Relaxed structures from a DFT study of the etch step (*Si)SiF3 + HF(g) → *SiH + SiF4(g) (HF breaking the last Si-Si back bond; once the site has reacted with 2 F2) on Si0.5Ge0.5(100)-(2×1), with one F on each dimer atom

They can include metastable forms and reference structures, such as a clean host or a free molecule. Learned potentials proposed many of the starting structures, and made any amorphous part.

A slab (F9Ge28H17Si27), relaxed in r2SCAN+rVV10 with the first 32 atoms held:
81
Lattice="11.0667 0 0 0 11.0667 0 0 0 25" pbc="T T F"
H 3.6 0.84 6.01
H 9.12 0.84 6.01
H 4.7 1.92 6.02
H 10.26 1.95 6.04
H 0.81 3.58 6.04
H 6.37 3.6 6.02
H 1.93 4.68 6.03
H 7.48 4.72 6.05
H 9.13 6.33 6.04
H 3.58 6.37 6
H 4.72 7.49 6.04
H 10.24 7.5 6.04
H 0.83 9.1 6.05
H 6.34 9.12 6.04
H 1.93 10.23 6.02
H 7.47 10.22 6.02
Ge 2.77 0 6.96
Ge 8.3 0 6.96
Si 0 2.77 6.96
Ge 5.53 2.77 6.96
Ge 2.77 5.53 6.96
Si 8.3 5.53 6.96
Si 0 8.3 6.96
Si 5.53 8.3 6.96
Si 1.38 1.38 8.34
Ge 6.92 1.38 8.34
Si 4.15 4.15 8.34
Ge 9.68 4.15 8.34
Si 1.38 6.92 8.34
Si 6.92 6.92 8.34
Ge 4.15 9.68 8.34
Ge 9.68 9.68 8.34
Si 5.54 -0.001 9.718
Si 2.741 2.796 9.667
Si 0.037 5.522 9.691
Ge 5.537 5.529 9.72
Ge 2.751 8.276 9.742
Si 8.267 8.293 9.682
Ge 11.066 0.037 9.765
Ge 8.327 2.739 9.785
Ge 4.137 1.419 11.039
Ge 9.667 6.902 11.01
Si 1.363 4.119 11.075
Si 6.943 4.169 11.072
Si 1.403 9.698 11.07
Ge 6.906 9.663 11.121
Si 9.704 1.395 11.22
Ge 4.164 6.912 11.212
Si 8.274 5.541 12.386
Ge 11.05 8.335 12.403
Si 2.773 11.058 12.382
Si 0.054 2.768 12.528
Ge 5.566 2.837 12.461
Ge 2.674 5.495 12.558
Si 5.558 8.314 12.59
Ge 8.318 11.036 12.6
Si 1.367 1.24 13.811
Ge 9.717 4.26 13.814
Si 7.004 6.906 13.813
Si 4.115 9.739 13.817
Ge 6.793 1.348 13.942
Ge 3.978 3.976 13.935
Ge 1.292 6.948 13.939
Si 9.754 9.646 13.933
H 6.247 6.022 14.729
Ge 3.164 2.039 15.149
Ge 8.364 2.746 15.136
Ge 8.813 7.792 15.089
Ge 2.257 8.873 15.054
Si 0.474 10.575 15.104
Si 4.977 0.38 15.158
F 4.68 4.918 15.244
Si 10.544 6.045 15.169
F 9.541 1.613 15.773
F 7.72 3.532 16.533
F 0.27 10.9 16.645
F 5.381 11.014 16.633
F 10.893 5.595 16.653
F 8.3 8.225 16.696
F 2.728 8.517 16.692
F 2.675 2.485 16.754

A slab (F9Ge28H17Si27), relaxed in r2SCAN+rVV10 with the first 32 atoms held:
81
Lattice="11.0667 0 0 0 11.0667 0 0 0 25" pbc="T T F"
H 3.6 0.84 6.01
H 9.12 0.84 6.01
H 4.7 1.92 6.02
H 10.26 1.95 6.04
H 0.81 3.58 6.04
H 6.37 3.6 6.02
H 1.93 4.68 6.03
H 7.48 4.72 6.05
H 9.13 6.33 6.04
H 3.58 6.37 6
H 4.72 7.49 6.04
H 10.24 7.5 6.04
H 0.83 9.1 6.05
H 6.34 9.12 6.04
H 1.93 10.23 6.02
H 7.47 10.22 6.02
Ge 2.77 0 6.96
Ge 8.3 0 6.96
Si 0 2.77 6.96
Ge 5.53 2.77 6.96
Ge 2.77 5.53 6.96
Si 8.3 5.53 6.96
Si 0 8.3 6.96
Si 5.53 8.3 6.96
Si 1.38 1.38 8.34
Ge 6.92 1.38 8.34
Si 4.15 4.15 8.34
Ge 9.68 4.15 8.34
Si 1.38 6.92 8.34
Si 6.92 6.92 8.34
Ge 4.15 9.68 8.34
Ge 9.68 9.68 8.34
Si 2.741 2.797 9.667
Si 0.037 5.521 9.692
Ge 5.537 5.529 9.72
Ge 2.751 8.275 9.742
Si 8.267 8.292 9.682
Si 5.54 11.066 9.717
Ge 11.065 0.037 9.765
Ge 8.327 2.739 9.785
Ge 4.137 1.418 11.037
Ge 9.667 6.901 11.01
Si 1.364 4.119 11.076
Si 6.944 4.169 11.072
Si 1.403 9.698 11.07
Ge 6.907 9.664 11.12
Si 9.704 1.396 11.22
Ge 4.165 6.913 11.211
Si 8.274 5.542 12.387
Ge 11.049 8.335 12.403
Si 2.773 11.059 12.381
Si 0.054 2.768 12.528
Ge 5.566 2.835 12.459
Ge 2.676 5.495 12.559
Si 5.558 8.316 12.589
Ge 8.319 11.036 12.6
Si 1.366 1.24 13.81
Ge 9.717 4.262 13.816
Si 7.004 6.909 13.813
Si 4.115 9.739 13.816
Ge 6.792 1.347 13.942
Ge 3.981 3.973 13.934
Ge 1.292 6.949 13.94
Si 9.755 9.646 13.934
H 6.245 6.028 14.729
Ge 3.163 2.039 15.148
Ge 8.371 2.737 15.134
Ge 8.813 7.794 15.089
Ge 2.257 8.874 15.053
Si 0.475 10.576 15.104
Si 4.976 0.38 15.159
F 4.695 4.905 15.243
Si 10.544 6.046 15.171
F 9.56 1.593 15.734
F 7.754 3.496 16.555
F 0.275 10.897 16.646
F 5.381 11.012 16.633
F 10.892 5.598 16.655
F 8.299 8.227 16.696
F 2.729 8.515 16.691
F 2.675 2.487 16.752

A slab (F13Ge28H17Si28), relaxed in r2SCAN+rVV10 with the first 32 atoms held:
86
Lattice="11.0667 0 0 0 11.0667 0 0 0 25" pbc="T T F"
H 3.6 0.84 6.01
H 9.12 0.84 6.01
H 4.7 1.92 6.02
H 10.26 1.95 6.04
H 0.81 3.58 6.04
H 6.37 3.6 6.02
H 1.93 4.68 6.03
H 7.48 4.72 6.05
H 9.13 6.33 6.04
H 3.58 6.37 6
H 4.72 7.49 6.04
H 10.24 7.5 6.04
H 0.83 9.1 6.05
H 6.34 9.12 6.04
H 1.93 10.23 6.02
H 7.47 10.22 6.02
Ge 2.77 0 6.96
Ge 8.3 0 6.96
Si 0 2.77 6.96
Ge 5.53 2.77 6.96
Ge 2.77 5.53 6.96
Si 8.3 5.53 6.96
Si 0 8.3 6.96
Si 5.53 8.3 6.96
Si 1.38 1.38 8.34
Ge 6.92 1.38 8.34
Si 4.15 4.15 8.34
Ge 9.68 4.15 8.34
Si 1.38 6.92 8.34
Si 6.92 6.92 8.34
Ge 4.15 9.68 8.34
Ge 9.68 9.68 8.34
Si 2.725 2.804 9.658
Si 0.021 5.529 9.723
Ge 5.541 5.533 9.724
Ge 2.757 8.281 9.745
Si 8.271 8.277 9.686
Si 5.55 11.039 9.683
Ge -0.001 0.044 9.765
Ge 8.33 2.754 9.789
Ge 4.092 1.337 10.947
Si 1.392 4.147 11.105
Si 6.924 4.159 11.089
Ge 9.6 6.867 11.074
Si 1.389 9.69 11.067
Ge 6.926 9.674 11.1
Si 9.722 1.426 11.22
Ge 4.205 6.949 11.217
Ge 5.529 2.702 12.313
Ge 11.041 8.321 12.384
Si 2.758 11.055 12.381
Si 8.18 5.516 12.517
Si 0.055 2.811 12.55
Ge 2.745 5.533 12.582
Si 5.594 8.366 12.604
Ge 8.346 11.039 12.567
Si 1.421 1.317 13.813
Ge 4.123 3.929 13.823
Si 4.111 9.761 13.828
Ge 6.767 1.309 13.869
Ge 9.715 4.281 13.899
Ge 1.302 6.968 13.919
Si 9.819 9.707 13.899
Si 6.99 7 13.951
F 5.545 4.54 14.779
Ge 2.242 8.898 15.046
Ge 8.347 2.657 15.087
Ge 8.907 7.888 15.1
Si 0.521 10.643 15.087
Si 4.989 0.394 15.167
Ge 3.237 2.111 15.156
Si 10.586 6.092 15.208
F 4.033 6.49 15.336
F 9.527 1.474 15.627
Si 5.553 6.714 15.78
F 5.537 8.221 16.285
F 5.422 0.019 16.646
F 7.714 3.186 16.649
F 0.042 5.681 16.649
F 0.3 10.946 16.631
F 2.735 2.588 16.748
F 8.419 5.566 16.726
F 8.425 8.385 16.696
F 2.636 8.567 16.71
H 8.057 4.711 16.916
F 5.808 5.819 17.039

A slab (F13Ge28H17Si28), relaxed in r2SCAN+rVV10 with the first 32 atoms held:
86
Lattice="11.0667 0 0 0 11.0667 0 0 0 25" pbc="T T F"
H 3.6 0.84 6.01
H 9.12 0.84 6.01
H 4.7 1.92 6.02
H 10.26 1.95 6.04
H 0.81 3.58 6.04
H 6.37 3.6 6.02
H 1.93 4.68 6.03
H 7.48 4.72 6.05
H 9.13 6.33 6.04
H 3.58 6.37 6
H 4.72 7.49 6.04
H 10.24 7.5 6.04
H 0.83 9.1 6.05
H 6.34 9.12 6.04
H 1.93 10.23 6.02
H 7.47 10.22 6.02
Ge 2.77 0 6.96
Ge 8.3 0 6.96
Si 0 2.77 6.96
Ge 5.53 2.77 6.96
Ge 2.77 5.53 6.96
Si 8.3 5.53 6.96
Si 0 8.3 6.96
Si 5.53 8.3 6.96
Si 1.38 1.38 8.34
Ge 6.92 1.38 8.34
Si 4.15 4.15 8.34
Ge 9.68 4.15 8.34
Si 1.38 6.92 8.34
Si 6.92 6.92 8.34
Ge 4.15 9.68 8.34
Ge 9.68 9.68 8.34
Si 2.741 2.79 9.664
Si 0.013 5.527 9.679
Ge 5.54 5.531 9.727
Ge 2.757 8.282 9.739
Si 8.266 8.283 9.686
Si 5.551 11.05 9.719
Ge -0.001 0.046 9.768
Ge 8.329 2.749 9.791
Ge 4.152 1.409 11.028
Si 1.31 4.097 11.033
Ge 9.647 6.886 11.029
Si 6.949 4.18 11.092
Ge 6.909 9.639 11.137
Si 1.414 9.708 11.063
Si 9.707 1.41 11.227
Ge 4.161 6.914 11.213
Ge 11.057 8.337 12.368
Si 2.799 11.06 12.383
Ge 5.572 2.828 12.46
Ge 2.591 5.5 12.46
Si 8.274 5.526 12.456
Si 0.053 2.776 12.562
Si 5.565 8.287 12.629
Ge 8.325 11.043 12.583
Si 1.464 1.299 13.823
Ge 3.94 4.048 13.817
Si 4.146 9.755 13.834
Ge 9.731 4.271 13.907
Ge 1.281 6.946 13.903
Si 7.053 6.936 13.891
Si 9.844 9.721 13.877
Ge 6.829 1.356 13.952
F 4.667 5.552 14.618
Ge 8.899 7.912 15.044
Ge 2.281 8.848 15.009
Si 0.555 10.617 15.098
Si 5.015 0.414 15.169
Ge 3.256 2.143 15.188
Ge 8.496 2.603 15.198
Si 10.549 6.112 15.203
F 9.783 1.375 15.277
F 6.203 4.059 15.612
Si 6.385 5.66 15.742
F 2.563 5.645 16.32
F 7.812 5.611 16.486
F 2.77 8.267 16.619
F 8.312 8.422 16.608
F 0.337 10.879 16.649
F 5.389 11.039 16.65
F 10.846 5.733 16.712
H 2.784 6.49 16.664
F 2.73 2.492 16.8
F 5.447 6.29 16.835
F 8.27 2.817 16.884

A slab (F13Ge28H17Si28), relaxed in r2SCAN+rVV10 with the first 32 atoms held:
86
Lattice="11.0667 0 0 0 11.0667 0 0 0 25" pbc="T T F"
H 3.6 0.84 6.01
H 9.12 0.84 6.01
H 4.7 1.92 6.02
H 10.26 1.95 6.04
H 0.81 3.58 6.04
H 6.37 3.6 6.02
H 1.93 4.68 6.03
H 7.48 4.72 6.05
H 9.13 6.33 6.04
H 3.58 6.37 6
H 4.72 7.49 6.04
H 10.24 7.5 6.04
H 0.83 9.1 6.05
H 6.34 9.12 6.04
H 1.93 10.23 6.02
H 7.47 10.22 6.02
Ge 2.77 0 6.96
Ge 8.3 0 6.96
Si 0 2.77 6.96
Ge 5.53 2.77 6.96
Ge 2.77 5.53 6.96
Si 8.3 5.53 6.96
Si 0 8.3 6.96
Si 5.53 8.3 6.96
Si 1.38 1.38 8.34
Ge 6.92 1.38 8.34
Si 4.15 4.15 8.34
Ge 9.68 4.15 8.34
Si 1.38 6.92 8.34
Si 6.92 6.92 8.34
Ge 4.15 9.68 8.34
Ge 9.68 9.68 8.34
Si 2.727 2.806 9.664
Si 0.026 5.529 9.727
Ge 5.533 5.533 9.721
Ge 2.749 8.28 9.741
Si 8.274 8.28 9.687
Si 5.551 11.042 9.679
Ge 0 0.041 9.768
Ge 8.335 2.75 9.784
Ge 4.094 1.335 10.949
Si 1.397 4.149 11.119
Si 6.922 4.153 11.07
Ge 9.606 6.871 11.076
Si 1.383 9.678 11.074
Ge 6.931 9.687 11.095
Si 9.733 1.433 11.221
Ge 4.18 6.94 11.213
Ge 5.548 2.691 12.311
Ge 11.049 8.308 12.416
Si 2.756 11.048 12.376
Si 8.174 5.509 12.488
Si 0.059 2.82 12.562
Ge 2.738 5.531 12.623
Si 5.57 8.374 12.562
Ge 8.353 11.055 12.568
Si 1.425 1.31 13.81
Ge 4.155 3.923 13.825
Si 4.111 9.75 13.818
Ge 6.809 1.337 13.888
Ge 9.698 4.29 13.884
Si 6.951 6.999 13.876
Si 9.812 9.716 13.905
Ge 1.296 6.958 13.991
F 5.576 4.502 14.794
Ge 8.847 7.889 15.044
Si 5.043 0.359 15.148
Ge 3.296 2.055 15.099
Ge 8.356 2.713 15.14
Ge 2.253 8.906 15.072
Si 0.521 10.645 15.099
Si 10.511 6.108 15.211
F 4.077 6.364 15.544
F 9.549 1.519 15.643
F 1.244 4.101 15.643
Si 5.619 6.709 15.773
F 5.534 8.231 16.227
H 1.701 3.646 16.343
F 7.768 3.323 16.639
F 0.314 10.963 16.643
F 5.454 11.052 16.634
F 2.789 2.547 16.742
F 8.343 8.273 16.671
F 2.667 8.611 16.738
F 10.676 5.839 16.767
F 6.181 5.889 16.98
